Relaxed structures from a DFT study of these cases:
- tetrakis(dimethylamido)hafnium adsorbed on a full inhibitor layer of butanoic acid (bound by nPrCOOH → C4H7O* + O* + ½ H2; 4.0 per nm²) on bare W(110)
- the reaction Hf(NMe2)4 → C8H23HfN4* + H* (by C-H scission; Hf(NMe2)4 = tetrakis(dimethylamido)hafnium) at a full inhibitor layer of butanoic acid (bound by nPrCOOH → C4H7O* + O* + ½ H2; 4.0 per nm²) on bare W(110)
- the reaction [O]* + Hf(NMe2)4 → NMe2* + [O]Hf(NMe2)3 (Hf(NMe2)4 = tetrakis(dimethylamido)hafnium) at a full inhibitor layer of butanoic acid (bound by nPrCOOH → C4H7O* + O* + ½ H2; 4.0 per nm²) on bare W(110)
- tetrakis(dimethylamido)hafnium adsorbed on a full inhibitor layer of butanoic acid (bound by nPrCOOH → C4H7O* + O* + ½ H2; 4.0 per nm²), less one molecule per cell, on bare W(110)
- the reaction Hf(NMe2)4 → C8H23HfN4* + H* (by C-H scission; Hf(NMe2)4 = tetrakis(dimethylamido)hafnium) at a full inhibitor layer of butanoic acid (bound by nPrCOOH → C4H7O* + O* + ½ H2; 4.0 per nm²), less one molecule per cell, on bare W(110)

They can include metastable forms and reference structures, such as a clean host or a free molecule. Learned potentials proposed many of the starting structures, and made any amorphous part.

A slab (C28H59HfN4O10W84), relaxed in r2SCAN+rVV10 with the first 42 atoms held:
186
Lattice="12.9382 0 0 -5.9863 11.47 0 0 0 30" pbc="T T F"
W 3.862 0.273 6
W 11.586 0.819 6
W 6.373 1.365 6
W 1.159 1.912 6
W 8.883 2.458 6
W 3.669 3.004 6
W -1.545 3.55 6
W 6.179 4.096 6
W 0.965 4.643 6
W 8.69 5.189 6
W 3.476 5.735 6
W -1.738 6.281 6
W 5.986 6.827 6
W 0.772 7.374 6
W 8.497 7.92 6
W 3.283 8.466 6
W -1.931 9.012 6
W 5.793 9.558 6
W 0.579 10.104 6
W -4.635 10.651 6
W 3.09 11.197 6
W 0 0 8.235
W 7.724 0.546 8.235
W 2.51 1.092 8.235
W 10.235 1.639 8.235
W 5.021 2.185 8.235
W -0.193 2.731 8.235
W 7.531 3.277 8.235
W 2.317 3.823 8.235
W 10.042 4.37 8.235
W 4.828 4.916 8.235
W -0.386 5.462 8.235
W 7.338 6.008 8.235
W 2.124 6.554 8.235
W -3.09 7.101 8.235
W 4.635 7.647 8.235
W -0.579 8.193 8.235
W 7.145 8.739 8.235
W 1.931 9.285 8.235
W -3.283 9.832 8.235
W 4.441 10.378 8.235
W -0.772 10.924 8.235
W 1.153 1.891 10.434
W 3.52 5.727 10.441
W 3.244 8.482 10.432
W 3.85 0.256 10.515
W 11.572 0.811 10.484
W 6.343 1.358 10.503
W 8.876 2.452 10.493
W 3.672 3.001 10.461
W -1.525 3.536 10.46
W 6.201 4.103 10.461
W 0.987 4.645 10.471
W 8.699 5.175 10.471
W -1.725 6.268 10.503
W 6.003 6.829 10.473
W 0.795 7.388 10.454
W 8.485 7.892 10.486
W -1.956 9.016 10.498
W 5.793 9.557 10.479
W 0.559 10.084 10.522
W -4.663 10.648 10.487
W 3.056 11.182 10.485
W 10.201 1.581 12.57
W 2.291 3.745 12.586
W -0.334 5.488 12.623
W -3.102 7.117 12.631
W 4.567 7.665 12.577
W 0.027 0.063 12.696
W 7.589 0.51 12.727
W 2.486 1.132 12.689
W 5.08 2.24 12.676
W -0.203 2.743 12.672
W 7.581 3.355 12.669
W 10.075 4.301 12.711
W 4.812 4.923 12.672
W 7.218 6.003 12.732
W 2.197 6.53 12.67
W -0.539 8.08 12.749
W 7.119 8.772 12.749
W -3.387 9.673 12.7
W 4.459 10.27 12.711
W -0.892 10.888 12.73
W 1.932 9.318 12.776
H 1.505 0.099 13.926
O 4.203 0.872 13.858
O 6.75 1.958 13.921
O -1.154 4.099 13.905
O 3.122 5.022 13.867
O 6.104 10.183 13.962
O 9.359 0.432 14.109
C 8.329 4.675 14.244
O 9.336 5.692 14.164
C -2.081 8.488 14.213
C 5.503 6.827 14.265
C 0.839 6.924 14.26
O 6.849 7.34 14.298
O -2.079 9.93 14.267
C 2.77 10.611 14.295
O 0.789 8.36 14.352
H 11.389 1.187 15.412
H 3.16 2.903 15.41
H 1.174 5.277 15.554
H 4.083 6.061 15.64
C 0.641 6.236 15.599
H -2.166 6.85 15.553
C -2.247 7.937 15.603
H 9.416 2.609 15.691
H 7.193 3.672 15.727
C 8.097 4.289 15.679
C 5.114 6.413 15.66
H 8.549 8.055 15.676
H -0.386 2.604 15.764
H -0.411 5.983 15.773
C 2.624 10.365 15.769
C -0.666 1.565 15.919
H 2.442 9.302 15.928
H 2.896 1.28 16.035
H 5.738 5.582 16.016
H 0.548 10.867 16.018
H 7.617 0.77 16.16
H 10.183 4.105 16.203
H -1.389 8.294 16.194
H 3.582 10.609 16.25
H 5.817 10.615 16.152
H 4.437 2.083 16.34
C 3.353 2.257 16.276
C 9.264 3.513 16.292
H 7.906 5.201 16.261
C -3.544 8.277 16.333
H 4.599 8.401 16.285
C 1.514 11.185 16.43
H 6.282 7.987 16.539
H -3.579 9.352 16.549
C 5.263 7.599 16.622
H 2.235 7.14 16.735
H 0.748 8.065 16.726
N -0.03 0.835 16.785
C 1.144 7.048 16.791
H 7.339 10.253 16.96
C 6.474 10.92 16.966
H 3.19 4.848 17.123
H 9.379 6.391 17.381
N 2.806 2.817 17.504
C -3.662 7.455 17.611
C 9.005 3.135 17.743
H 8.067 2.581 17.839
H 4.437 0.2 17.898
H 4.506 3.979 17.916
C 3.412 4.073 17.866
H 5.961 10.814 17.927
C 1.536 11.019 17.943
H 9.803 2.5 18.138
C 0.721 6.418 18.109
C 4.971 7.235 18.071
H 8.309 7.591 18.103
H -1.967 9.97 18.133
Hf 1.514 1.489 18.211
H 1.053 5.381 18.172
H -0.37 6.42 18.198
H 3.943 6.89 18.203
H 1.363 9.977 18.229
H -2.876 7.707 18.331
H 6.762 0.161 18.429
H 8.934 4.021 18.381
H 5.634 6.435 18.415
H 2.507 11.315 18.352
H -0.496 3.445 18.453
C -2.038 10.972 18.578
H 5.116 8.094 18.732
H 3.05 4.408 18.839
N -3.415 11.361 18.794
H 1.13 6.955 18.969
H -4.197 9.44 19.234
C -0.424 3.257 19.533
H -1.474 10.957 19.521
C -4.132 10.444 19.665
N 0.571 2.237 19.825
H -5.157 10.794 19.842
H -1.424 2.955 19.875
H -0.177 4.216 20.007
H -3.646 10.361 20.648
C 0.681 1.975 21.242
H 1.448 1.223 21.434
H -0.268 1.613 21.662
H 0.956 2.884 21.794
